Relaxed structures from a DFT study of an N vacancy near the interface of Si3N4 on the polar faces of Al0.25Ga0.75N

They can include metastable forms and reference structures, such as a clean host or a free molecule. Learned potentials proposed many of the starting structures, and made any amorphous part.

A reaction's end (Al20Ga55H23N145Si50, charge +1), relaxed in r2SCAN under constraints:
293
Lattice="11.4786 0 0 -0.4415 11.4701 0 -0.3003 -0.2072 23.7841" pbc="T T T"
H 7.285 10.307 0.021
N 10.195 1.196 0.475
N 0.04 6.628 0.542
N 9.173 4.405 0.681
N 6.989 1.975 0.785
N 3.83 2.711 0.835
N 0.748 3.519 0.838
N 6.088 5.024 0.77
N 2.124 8.894 0.841
N 10.561 9.676 0.822
N 4.303 11.076 0.777
N 1.634 0.411 0.948
N 8.302 7.366 0.922
N 5.243 8.039 0.91
N 3.099 5.802 0.95
N 7.469 10.417 1.008
Ga 8.742 2.492 1.236
Ga 10.138 7.853 1.33
Al 9.249 10.963 1.314
Ga 6.536 0.271 1.419
Ga 3.359 0.889 1.432
Al 0.403 1.675 1.35
Ga 5.686 3.184 1.392
Ga 10.95 4.869 1.397
Ga 7.834 5.567 1.444
Al 4.763 6.266 1.447
Ga 1.789 7.045 1.371
Al 0.837 10.182 1.411
Ga 2.576 4.092 1.453
Ga 6.986 8.627 1.542
Ga 3.901 9.326 1.492
N 9.227 10.927 3.238
N 0.356 1.748 3.269
N 8.79 2.506 3.25
N 10.965 4.84 3.312
N 10.101 7.835 3.295
N 0.857 10.068 3.326
N 6.529 0.196 3.372
N 3.49 0.947 3.381
N 5.661 3.312 3.353
N 2.574 4.049 3.403
N 7.825 5.539 3.371
N 4.824 6.324 3.373
N 1.733 7.106 3.373
N 3.897 9.313 3.421
N 6.948 8.605 3.454
Ga 1.683 0.439 3.909
Ga 10.097 1.233 3.936
Ga 6.997 2.005 3.92
Ga 9.204 4.276 3.942
Al 3.04 5.822 3.915
Ga 10.546 9.638 3.932
Ga 3.901 2.746 3.978
Ga 0.804 3.51 3.958
Al 6.084 5.047 3.964
Ga -0.034 6.602 3.989
Ga 8.331 7.334 3.972
Al 5.216 8.072 4.012
Al 2.137 8.849 3.99
Ga 7.455 10.425 3.968
Ga 4.343 11.137 4.027
N 2.997 5.836 5.846
N 1.692 0.451 5.889
N 10.098 1.214 5.894
N 6.989 1.947 5.898
N 3.893 2.742 5.924
N 0.775 3.533 5.918
N 9.256 4.286 5.898
N 6.102 5.03 5.853
N -0.032 6.55 5.948
N 8.332 7.344 5.918
N 5.195 8.122 5.899
N 2.167 8.844 5.896
N 10.534 9.632 5.896
N 7.421 10.439 5.932
N 4.369 11.122 5.983
Al 6.545 0.205 6.522
Ga 8.761 2.485 6.503
Ga 5.667 3.245 6.52
Ga 2.569 4.042 6.512
Al 10.986 4.79 6.514
Ga 7.87 5.535 6.468
Ga 4.771 6.309 6.505
Al 1.723 7.089 6.484
Ga 10.105 7.851 6.537
Ga 6.98 8.627 6.507
Al 3.894 9.361 6.517
Ga 0.837 10.137 6.536
Ga 9.211 10.906 6.538
Ga 3.453 0.957 6.552
Ga 0.385 1.728 6.551
N 6.533 0.208 8.433
N 10.999 4.782 8.417
N 7.815 5.501 8.413
N 1.73 7.094 8.381
N 3.925 9.326 8.411
N 3.424 0.997 8.52
N 0.418 1.692 8.529
N 8.759 2.485 8.452
N 5.627 3.268 8.482
N 2.612 3.999 8.479
N 4.825 6.305 8.469
N 10.084 7.868 8.503
N 6.95 8.596 8.479
N 0.858 10.186 8.52
N 9.214 10.904 8.5
Ga 9.211 4.287 9.012
Al 6.089 5.01 9.037
Ga -0.03 6.59 9.008
Ga 8.274 7.271 9.018
Al 5.208 8.076 9.017
Ga 10.091 1.227 9.108
Ga 6.979 1.993 9.084
Al 3.899 2.751 9.096
Ga 0.847 3.507 9.125
Ga 3.022 5.803 9.078
Ga 2.162 8.853 9.11
Ga 7.411 10.412 9.076
Ga 4.305 11.133 9.062
Al 1.725 0.457 9.163
Ga 10.586 9.687 9.163
H 8.859 9.264 10.157
H 8.761 8.56 10.41
N 9.194 4.351 10.936
N 6.13 5.005 10.928
N 0.019 6.651 10.945
N 5.178 8.08 10.909
N 3.915 2.78 10.998
N 2.974 5.832 11.03
N 4.261 11.058 11.006
N 1.711 0.49 11.09
N 10.063 1.309 11.054
N 7.04 1.987 11.058
N 0.817 3.505 11.129
N 2.186 8.815 11.086
N 7.407 10.411 11.074
N 10.64 9.833 11.253
Ga 10.97 4.871 11.521
Ga 7.864 5.727 11.488
Ga 6.451 0.189 11.603
Al 8.779 2.604 11.566
Ga 5.68 3.241 11.635
Ga 4.785 6.255 11.554
Ga 6.893 8.605 11.574
Al 3.923 9.286 11.613
Ga 3.494 0.998 11.711
Al 0.352 1.718 11.653
Al 1.725 7.068 11.683
Ga 10.437 8.018 11.733
Ga 2.606 4.053 11.785
Ga 9.123 11.065 11.806
Ga 1.023 10.188 11.898
H 0.226 1.499 13.227
H 3.729 1.142 13.291
N 6.088 0.019 13.43
N 8.941 2.961 13.369
N 10.805 5.212 13.442
N 8.1 5.808 13.422
N 5.01 6.108 13.449
N 6.982 8.28 13.429
N 1.394 7.175 13.545
N 10.011 7.833 13.518
N 4.066 8.702 13.555
N 5.574 3.152 13.724
N 2.946 4.287 13.656
N 9.022 0.011 13.807
N 1.597 9.857 13.825
H 6.545 3.402 13.947
H -0.017 4.531 13.866
Si 9.147 4.585 13.897
Si 8.398 7.426 13.996
Si 5.48 7.613 14.046
H 4.277 9.633 13.955
Si -0.191 6.821 14.147
Si 4.55 4.657 14.216
H 0.44 2.655 14.294
Si 2.392 8.363 14.327
H 9.322 10.995 14.372
Si 5.592 1.355 14.455
Si 6.953 11.206 14.494
Si 8.833 1.747 14.563
N 0.542 3.404 14.991
N 7.257 1.405 15.142
Si 2.167 3.904 15.121
Si 0.896 10.622 15.116
N 1.519 0.823 15.378
N 10.667 10.66 15.527
N 9.194 4.349 15.568
N 3.37 2.746 15.704
N 5.691 7.665 15.749
N 8.463 7.862 15.699
N 4.654 0.471 15.772
N 10.088 1.853 15.762
N 6.589 10.184 15.783
N 4.705 4.845 15.943
N -0.385 6.794 15.877
Si 10.603 3.477 16.015
N 2.807 8.051 16.004
Si -0.11 0.821 16.14
Si 3.018 1.188 16.148
H 9.02 5.128 16.189
N 1.943 5.26 16.245
Si 7.037 8.598 16.299
N 1.279 10.026 16.748
Si 4.537 3.353 16.843
Si 9.799 7.59 16.754
Si 4.371 7.934 16.751
Si 5.265 10.871 16.783
H 6.428 2.081 16.933
Si 0.496 5.749 17.018
Si 3.438 5.401 17.055
Si -0.374 10.207 17.151
N 4.242 9.58 17.383
N 11.056 4.216 17.461
Si 2.504 9.171 17.458
N 5.694 2.375 17.583
H 6.805 6.049 17.691
N 2.589 1.36 17.791
N 10.292 8.922 17.789
N -0.154 0.323 17.858
N 9.39 6.438 17.939
N 6.849 0.126 18.03
N 4.053 6.707 17.95
N 7.083 8.771 18.007
N 3.486 4.011 18.053
H 2.034 0.622 18.199
N 0.6 6.75 18.444
H 8.734 2.139 18.513
Si 7.92 5.994 18.65
Si 7.368 10.366 18.738
Si 2.667 2.739 18.797
Si 10.052 3.887 18.91
Si 5.91 1.282 19.014
N 9.636 2.207 18.978
N 8.348 4.43 19.195
Si 10.56 6.513 19.228
N 2.103 8.852 19.189
Si 10.355 0.688 19.28
N 8.975 10.674 19.36
Si 10.105 9.299 19.498
Si 6.498 8.128 19.576
Si 4.271 6.281 19.679
N 4.974 -0.06 19.809
N 1.291 3.03 19.823
Si 1.601 7.271 19.799
N 10.924 4.978 19.93
N 3.808 2.307 19.98
N 5.42 4.907 20.019
N 2.56 5.863 20.128
N 7.494 6.864 20.102
N 4.889 7.927 20.124
N 6.396 2.48 20.234
N 9.894 7.773 20.171
N 6.636 9.757 20.173
Si 7.106 4.048 20.297
N 2.137 0.322 20.363
N -0.032 9.891 20.45
Si 1.713 10.067 20.436
Si 1.119 4.655 20.472
Si 4.89 3.375 20.615
Si 3.77 0.744 20.652
Si 4.777 9.739 20.659
Si 1.122 1.598 20.909
N 10.982 0.937 20.997
H -0.393 10.705 20.966
Si 8.691 7.376 21.326
N 0.7 7.371 21.417
H 0.158 8.235 21.376
N 3.133 9.879 21.53
Si 7.256 10.097 21.774
N 8.362 0.285 22.013
N 7.345 4.325 22.036
N 0.77 4.83 22.185
N 9.544 6.031 22.218
N 8.203 8.749 22.178
H 7.556 0.833 22.34
N 4.068 0.942 22.331
N 4.503 3.65 22.271
N 5.526 10.148 22.262
Si 9.802 1.256 22.374
N 1.663 2.296 22.396
N 10.104 3.036 22.379
H 5.468 6.144 22.399
Si -0.166 6.243 22.503
Si 8.955 4.405 22.69
Si 5.761 4.753 22.799
Si 4.046 10.828 22.811
Si 3.419 2.413 22.898
Si 0.366 3.35 22.898
H 1.899 8.669 23.603
H 10.207 9.446 23.582
H 7.944 7.317 23.694
H 4.974 7.891 23.673

A reaction's end (Al20Ga55H23N145Si50, charge +1), relaxed in r2SCAN:
293
Lattice="11.4786 0 0 -0.4415 11.4701 0 -0.3003 -0.2072 23.7841" pbc="T T T"
H 7.275 10.316 0.02
N 10.198 1.202 0.473
N 0.044 6.633 0.539
N 9.176 4.41 0.681
N 6.992 1.983 0.784
N 3.834 2.717 0.835
N 0.751 3.524 0.837
N 6.092 5.029 0.768
N 2.13 8.9 0.836
N 10.565 9.682 0.817
N 4.306 11.082 0.777
N 1.638 0.419 0.945
N 8.306 7.372 0.921
N 5.247 8.044 0.911
N 3.105 5.807 0.95
N 7.47 10.424 1.005
Ga 8.744 2.499 1.234
Al 0.406 1.681 1.348
Ga 10.143 7.859 1.325
Al 9.252 10.971 1.305
Ga 6.538 0.28 1.417
Ga 3.362 0.896 1.433
Ga 5.689 3.191 1.393
Ga 10.954 4.875 1.394
Ga 7.837 5.573 1.443
Al 4.768 6.272 1.447
Ga 1.794 7.052 1.367
Al 0.843 10.19 1.405
Ga 2.58 4.098 1.452
Ga 6.99 8.634 1.541
Ga 3.905 9.332 1.491
N 8.793 2.515 3.248
N 9.232 10.94 3.227
N 0.361 1.757 3.267
N 10.97 4.847 3.308
N 10.107 7.844 3.292
N 0.866 10.078 3.319
N 6.53 0.208 3.369
N 3.495 0.957 3.381
N 5.666 3.324 3.356
N 2.58 4.058 3.403
N 7.83 5.549 3.371
N 4.83 6.332 3.374
N 1.741 7.115 3.369
N 3.902 9.322 3.42
N 6.953 8.615 3.455
Ga 1.688 0.448 3.908
Ga 10.102 1.244 3.932
Ga 7.001 2.016 3.921
Ga 9.209 4.284 3.939
Al 3.047 5.831 3.915
Ga 10.552 9.654 3.917
Ga 3.906 2.756 3.981
Ga 0.81 3.519 3.957
Al 6.091 5.058 3.97
Ga -0.025 6.609 3.98
Ga 8.338 7.345 3.969
Al 5.22 8.081 4.01
Al 2.141 8.858 3.989
Ga 7.46 10.44 3.958
Ga 4.347 11.146 4.027
N 3.006 5.846 5.848
N 1.698 0.463 5.887
N 10.103 1.229 5.89
N 6.992 1.96 5.899
N 3.9 2.752 5.928
N 0.782 3.545 5.917
N 9.263 4.295 5.895
N 6.114 5.044 5.863
N -0.022 6.557 5.94
N 8.345 7.362 5.921
N 5.198 8.133 5.898
N 2.169 8.855 5.896
N 10.543 9.657 5.876
N 7.427 10.462 5.918
N 4.373 11.132 5.983
Al 6.549 0.217 6.523
Ga 0.391 1.739 6.548
Ga 8.766 2.496 6.503
Ga 5.672 3.256 6.525
Ga 2.575 4.053 6.514
Al 10.991 4.799 6.512
Ga 7.886 5.547 6.473
Ga 4.779 6.322 6.511
Al 1.731 7.098 6.484
Ga 10.135 7.878 6.499
Ga 6.981 8.655 6.483
Al 3.895 9.372 6.517
Ga 0.839 10.15 6.539
Ga 9.217 10.921 6.531
Ga 3.456 0.966 6.555
N 6.537 0.217 8.434
N 11 4.788 8.415
N 7.859 5.548 8.423
N 1.734 7.099 8.379
N 3.923 9.337 8.412
N 3.422 1.003 8.523
N 0.421 1.702 8.525
N 8.759 2.499 8.453
N 5.635 3.28 8.491
N 2.616 4.009 8.482
N 4.83 6.318 8.48
N 10.139 7.921 8.469
N 6.967 8.641 8.452
N 0.85 10.195 8.518
N 9.219 10.919 8.488
Ga 8.363 7.373 8.893
Ga 9.216 4.299 9.012
Al 6.112 5.015 9.045
Ga -0.02 6.592 9.018
Al 5.214 8.111 9.03
Ga 10.095 1.238 9.102
Ga 6.982 1.996 9.088
Al 3.897 2.755 9.1
Ga 0.85 3.513 9.126
Ga 3.021 5.813 9.086
Ga 2.154 8.863 9.11
Ga 7.437 10.427 9.072
Ga 4.306 11.142 9.064
Al 1.719 0.455 9.164
Ga 10.57 9.714 9.187
H 6.499 6.789 9.863
H 7.098 6.948 10.308
N 9.188 4.308 10.947
N -0.049 6.647 10.941
N 5.188 8.127 10.944
N 10.066 1.294 11.05
N 3.882 2.757 11.002
N 6.1 4.953 10.971
N 2.948 5.847 11.037
N 7.435 10.424 11.042
N 4.25 11.059 11.007
N 1.669 0.445 11.091
N 7.035 1.973 11.065
N 0.81 3.497 11.129
N 2.163 8.81 11.079
N 10.536 9.748 11.204
Ga 10.967 4.865 11.527
Ga 6.445 0.176 11.595
Al 8.782 2.559 11.581
Ga 4.756 6.275 11.572
Ga 10.032 7.894 11.562
Ga 6.939 8.675 11.608
Al 3.895 9.293 11.63
Ga 3.451 0.966 11.716
Al 0.348 1.707 11.654
Ga 5.639 3.185 11.654
Ga 7.82 5.479 11.653
Al 1.65 7.08 11.674
Ga 2.594 4.057 11.787
Ga 9.136 11.034 11.771
Ga 0.928 10.113 11.878
H 0.218 1.506 13.23
H 3.691 1.113 13.29
N 6.091 0.005 13.426
N 8.939 2.946 13.384
N 10.79 5.2 13.449
N 6.972 8.26 13.439
N 8.074 5.764 13.505
N 5.005 6.099 13.457
N 1.38 7.153 13.542
N 9.968 7.809 13.461
N 4.044 8.692 13.567
N 5.563 3.127 13.735
N 2.943 4.276 13.657
N 9.022 -0.006 13.802
N 1.561 9.829 13.814
H 6.537 3.376 13.95
H -0.017 4.536 13.876
Si 9.163 4.556 13.947
Si 8.391 7.419 14.012
H 4.247 9.619 13.979
Si -0.223 6.841 14.107
Si 5.464 7.608 14.052
Si 4.543 4.646 14.22
H 0.436 2.65 14.296
Si 2.366 8.341 14.325
H 9.323 10.974 14.361
Si 5.598 1.336 14.463
Si 6.956 11.189 14.492
Si 8.838 1.722 14.571
N 0.541 3.395 14.998
N 7.259 1.386 15.146
Si 2.164 3.898 15.123
Si 0.887 10.607 15.111
N 1.517 0.808 15.374
N 10.661 10.648 15.53
N 9.196 4.32 15.609
N 3.363 2.739 15.707
N 8.457 7.859 15.707
N 4.652 0.462 15.771
N 10.091 1.837 15.768
N 5.683 7.656 15.753
N 6.583 10.174 15.784
N 4.703 4.836 15.945
N -0.396 6.798 15.856
Si 10.614 3.456 16.036
N 2.796 8.043 16.007
Si -0.106 0.807 16.141
Si 3.014 1.179 16.146
H 9.038 5.112 16.221
N 1.943 5.257 16.241
Si 7.028 8.59 16.304
N 1.276 10.021 16.747
Si 4.532 3.345 16.844
Si 9.798 7.588 16.752
Si 4.361 7.927 16.752
Si 5.262 10.863 16.785
H 6.426 2.076 16.934
Si 0.494 5.758 17.002
Si 3.434 5.395 17.056
Si -0.374 10.198 17.153
N 4.236 9.574 17.382
N 11.071 4.214 17.469
Si 2.499 9.166 17.457
N 5.691 2.368 17.583
H 6.806 6.043 17.693
N 2.587 1.353 17.791
N 10.288 8.918 17.792
N -0.151 0.316 17.861
N 9.392 6.432 17.937
N 6.846 0.12 18.03
N 4.049 6.701 17.952
N 7.078 8.767 18.01
N 3.483 4.005 18.053
H 2.035 0.614 18.201
N 0.6 6.753 18.435
H 8.734 2.143 18.525
Si 7.922 5.99 18.651
Si 7.367 10.361 18.739
Si 2.664 2.733 18.797
Si 10.059 3.887 18.913
Si 5.909 1.278 19.014
N 9.643 2.207 18.977
N 8.352 4.428 19.198
Si 10.563 6.513 19.224
N 2.102 8.851 19.19
Si 10.357 0.685 19.28
N 8.973 10.673 19.361
Si 10.103 9.297 19.5
Si 6.497 8.124 19.578
Si 4.27 6.278 19.678
N 4.973 -0.063 19.811
N 1.29 3.028 19.825
Si 1.6 7.269 19.794
N 10.928 4.981 19.932
N 3.808 2.304 19.98
N 5.421 4.904 20.018
N 2.558 5.86 20.126
N 7.495 6.861 20.103
N 4.888 7.924 20.126
N 6.397 2.478 20.233
N 9.894 7.77 20.169
N 6.636 9.754 20.176
Si 7.108 4.045 20.297
N 2.137 0.32 20.366
Si 1.713 10.065 20.438
Si 1.123 4.655 20.471
N -0.033 9.89 20.45
Si 4.891 3.372 20.613
Si 3.77 0.742 20.653
Si 4.777 9.736 20.661
Si 1.122 1.597 20.912
N 10.983 0.935 20.999
H -0.394 10.703 20.968
Si 8.692 7.374 21.326
N 0.702 7.371 21.413
H 0.159 8.235 21.372
N 3.133 9.878 21.532
Si 7.258 10.095 21.775
N 8.363 0.285 22.014
N 7.346 4.324 22.036
N 0.774 4.831 22.185
N 9.546 6.032 22.218
N 8.205 8.748 22.179
H 7.558 0.832 22.341
N 4.069 0.944 22.332
N 4.505 3.651 22.27
N 5.527 10.147 22.264
Si 9.803 1.258 22.372
N 1.665 2.297 22.397
N 10.106 3.038 22.378
H 5.469 6.145 22.397
Si -0.163 6.245 22.5
Si 8.957 4.407 22.688
Si 5.763 4.755 22.797
Si 4.047 10.829 22.811
Si 3.421 2.415 22.898
Si 0.369 3.352 22.897
H 1.907 8.674 23.598
H 10.212 9.451 23.576
H 7.947 7.324 23.693
H 4.978 7.897 23.674

A reaction's end (Al20Ga55H23N145Si50, charge +1), relaxed in r2SCAN:
293
Lattice="11.4786 0 0 -0.4415 11.4701 0 -0.3003 -0.2072 23.7841" pbc="T T T"
H 7.286 10.307 0.023
N 10.198 1.203 0.476
N 0.045 6.633 0.54
N 9.176 4.41 0.682
N 6.994 1.983 0.791
N 3.835 2.718 0.836
N 0.752 3.525 0.839
N 6.094 5.029 0.771
N 2.133 8.901 0.836
N 10.566 9.683 0.82
N 4.308 11.081 0.778
N 1.64 0.421 0.946
N 8.308 7.372 0.924
N 5.251 8.044 0.915
N 3.108 5.807 0.953
N 7.473 10.422 1.008
Ga 8.746 2.501 1.241
Ga 10.144 7.859 1.328
Al 9.253 10.972 1.309
Ga 6.541 0.278 1.42
Ga 3.365 0.896 1.433
Al 0.407 1.682 1.35
Ga 5.691 3.192 1.398
Ga 10.953 4.874 1.397
Ga 7.838 5.573 1.447
Ga 1.796 7.052 1.365
Al 0.846 10.191 1.404
Ga 2.58 4.098 1.453
Al 4.771 6.271 1.452
Ga 6.992 8.633 1.547
Ga 3.908 9.332 1.493
N 9.23 10.943 3.232
N 0.36 1.758 3.27
N 8.794 2.52 3.258
N 10.966 4.846 3.312
N 10.108 7.845 3.295
N 0.869 10.079 3.317
N 6.535 0.206 3.373
N 3.498 0.957 3.382
N 5.667 3.325 3.362
N 2.578 4.057 3.404
N 7.831 5.551 3.376
N 4.833 6.33 3.379
N 1.743 7.115 3.367
N 3.906 9.321 3.423
N 6.956 8.614 3.46
Ga 1.689 0.45 3.907
Ga 10.101 1.246 3.939
Ga 7.002 2.014 3.926
Al 3.048 5.83 3.914
Ga 10.555 9.658 3.914
Ga 3.906 2.756 3.981
Ga 0.807 3.52 3.96
Ga 9.205 4.29 3.953
Al 6.095 5.058 3.978
Ga -0.022 6.607 3.976
Ga 8.339 7.344 3.976
Al 5.223 8.079 4.016
Al 2.143 8.859 3.987
Ga 7.461 10.436 3.967
Ga 4.35 11.146 4.028
N 3.008 5.844 5.846
N 1.699 0.468 5.885
N 10.098 1.232 5.898
N 6.993 1.956 5.905
N 3.899 2.754 5.927
N 0.775 3.547 5.921
N 9.251 4.308 5.916
N 6.12 5.045 5.874
N -0.015 6.554 5.931
N 8.348 7.364 5.93
N 5.204 8.13 5.906
N 2.172 8.855 5.892
N 10.547 9.667 5.868
N 7.428 10.451 5.933
N 4.376 11.131 5.984
Al 6.551 0.213 6.53
Ga 8.762 2.502 6.513
Ga 5.672 3.254 6.527
Ga 2.571 4.051 6.514
Al 10.987 4.804 6.52
Ga 7.879 5.563 6.505
Ga 4.777 6.316 6.516
Al 1.734 7.098 6.479
Ga 10.149 7.884 6.485
Ga 6.984 8.645 6.503
Al 3.898 9.37 6.516
Ga 0.844 10.154 6.535
Ga 9.219 10.92 6.537
Ga 3.458 0.966 6.552
Ga 0.389 1.74 6.552
N 6.544 0.205 8.442
N 10.986 4.798 8.424
N 1.741 7.101 8.372
N 10.163 7.934 8.425
N 3.93 9.329 8.408
N 3.428 1 8.517
N 0.415 1.703 8.529
N 8.753 2.514 8.464
N 5.632 3.278 8.486
N 2.606 4.005 8.48
N 7.832 5.594 8.488
N 4.826 6.309 8.481
N 6.964 8.609 8.496
N 0.863 10.204 8.512
N 9.216 10.917 8.498
Ga 8.39 7.397 8.913
Ga 9.198 4.319 9.037
Ga -0.015 6.605 9.009
Al 5.206 8.079 9.027
Ga 10.086 1.243 9.107
Ga 6.976 1.993 9.09
Al 3.891 2.753 9.094
Ga 0.837 3.518 9.13
Al 6.087 5.021 9.06
Ga 3.016 5.808 9.083
Ga 2.158 8.864 9.104
Ga 7.439 10.411 9.088
Ga 4.308 11.133 9.06
Al 1.726 0.465 9.163
Ga 10.586 9.722 9.18
H 8.988 7.848 10.59
N 6.015 4.906 10.948
N 0.001 6.646 10.937
N 5.12 8.076 10.912
N 3.856 2.742 10.994
N 9.139 4.358 10.966
N 2.935 5.827 11.032
N 4.256 11.042 11.005
N 1.689 0.477 11.089
N 10.046 1.303 11.052
N 7.026 1.953 11.066
N 0.78 3.505 11.131
H 7.421 7.016 11.08
N 2.153 8.814 11.077
N 7.443 10.342 11.056
N 10.615 9.839 11.216
Ga 10.94 4.886 11.528
Ga 6.459 0.143 11.594
Al 8.765 2.58 11.579
Ga 5.609 3.154 11.643
Ga 4.732 6.244 11.561
Ga 10.264 7.997 11.602
Ga 6.821 8.61 11.599
Al 3.879 9.278 11.616
Ga 3.465 0.965 11.714
Al 0.336 1.711 11.652
Ga 7.686 5.489 11.656
Al 1.678 7.072 11.677
Ga 2.573 4.047 11.784
Ga 9.134 11.032 11.781
Ga 0.973 10.165 11.884
H 0.211 1.496 13.226
H 3.729 1.11 13.29
N 6.093 -0.012 13.423
N 8.929 2.952 13.382
N 10.785 5.208 13.45
N 5.008 6.094 13.449
N 6.966 8.273 13.44
N 8.07 5.776 13.495
N 1.381 7.163 13.543
N 9.977 7.816 13.453
N 4.048 8.686 13.558
N 5.556 3.119 13.724
N 2.938 4.274 13.652
N 9.022 -0.005 13.801
N 1.579 9.843 13.817
H 6.532 3.364 13.931
H -0.023 4.539 13.87
Si 9.15 4.567 13.937
Si 8.388 7.425 13.996
H 4.259 9.616 13.961
Si -0.219 6.84 14.114
Si 5.466 7.601 14.054
Si 4.541 4.641 14.214
H 0.432 2.65 14.293
Si 2.373 8.349 14.325
Si 5.588 1.325 14.45
H 9.325 10.978 14.361
Si 6.957 11.184 14.491
Si 8.831 1.726 14.566
N 0.537 3.397 14.993
N 7.252 1.383 15.136
Si 2.161 3.898 15.121
Si 0.891 10.612 15.112
N 1.515 0.814 15.375
N 10.663 10.649 15.528
N 9.193 4.326 15.601
N 3.361 2.739 15.705
N 8.461 7.866 15.696
N 4.648 0.459 15.768
N 10.086 1.84 15.764
N 5.684 7.653 15.754
N 6.584 10.174 15.786
N 4.701 4.835 15.94
N -0.396 6.801 15.857
Si 10.608 3.46 16.029
N 2.8 8.046 16.006
Si -0.111 0.81 16.138
Si 3.013 1.18 16.146
H 9.031 5.114 16.215
N 1.941 5.258 16.239
Si 7.031 8.589 16.3
Si 9.796 7.591 16.749
N 1.278 10.024 16.747
Si 4.53 3.345 16.84
Si 4.363 7.928 16.753
Si 5.262 10.863 16.783
H 6.421 2.072 16.929
Si 0.492 5.757 17.003
Si 3.433 5.394 17.052
Si -0.374 10.201 17.152
N 4.239 9.574 17.384
N 11.067 4.215 17.465
Si 2.501 9.168 17.458
N 5.689 2.366 17.58
H 6.804 6.045 17.692
N 2.588 1.353 17.792
N 10.288 8.92 17.79
N -0.154 0.318 17.859
N 9.389 6.436 17.935
N 4.049 6.7 17.95
N 6.846 0.121 18.029
N 7.082 8.765 18.008
N 3.482 4.005 18.051
H 2.038 0.614 18.203
N 0.598 6.754 18.434
H 8.732 2.144 18.524
Si 7.921 5.992 18.65
Si 7.367 10.362 18.737
Si 2.663 2.734 18.797
Si 10.057 3.888 18.911
Si 5.909 1.279 19.012
N 9.641 2.208 18.977
N 8.351 4.429 19.196
Si 10.561 6.515 19.222
N 2.101 8.851 19.189
Si 10.356 0.687 19.279
N 8.972 10.674 19.361
Si 10.103 9.298 19.499
Si 6.496 8.124 19.577
Si 4.269 6.278 19.677
N 4.973 -0.061 19.81
N 1.289 3.028 19.823
Si 1.599 7.27 19.793
N 10.926 4.982 19.93
N 3.806 2.306 19.981
N 5.419 4.905 20.017
N 2.557 5.861 20.124
N 7.494 6.862 20.103
N 4.887 7.925 20.123
N 6.396 2.479 20.23
N 9.893 7.772 20.169
N 6.635 9.754 20.174
Si 7.107 4.047 20.296
N 2.136 0.321 20.366
N -0.034 9.891 20.45
Si 1.712 10.066 20.438
Si 1.121 4.656 20.47
Si 4.89 3.373 20.614
Si 3.769 0.744 20.654
Si 4.776 9.737 20.659
Si 1.122 1.598 20.912
N 10.982 0.937 20.999
H -0.394 10.705 20.966
Si 8.691 7.375 21.326
N 0.701 7.372 21.413
H 0.159 8.236 21.372
N 3.133 9.879 21.532
Si 7.256 10.096 21.774
N 8.363 0.285 22.015
N 7.346 4.324 22.036
N 0.772 4.832 22.184
N 9.545 6.033 22.219
N 8.203 8.748 22.179
H 7.557 0.834 22.34
N 4.069 0.944 22.332
N 4.507 3.651 22.271
N 5.527 10.148 22.262
Si 9.803 1.259 22.374
N 1.665 2.299 22.397
N 10.106 3.039 22.38
H 5.47 6.145 22.398
Si -0.164 6.245 22.5
Si 8.956 4.407 22.689
Si 5.764 4.754 22.799
Si 4.047 10.829 22.811
Si 3.422 2.416 22.898
Si 0.369 3.353 22.898
H 1.911 8.675 23.598
H 10.212 9.453 23.579
H 7.947 7.323 23.696
H 4.983 7.894 23.678
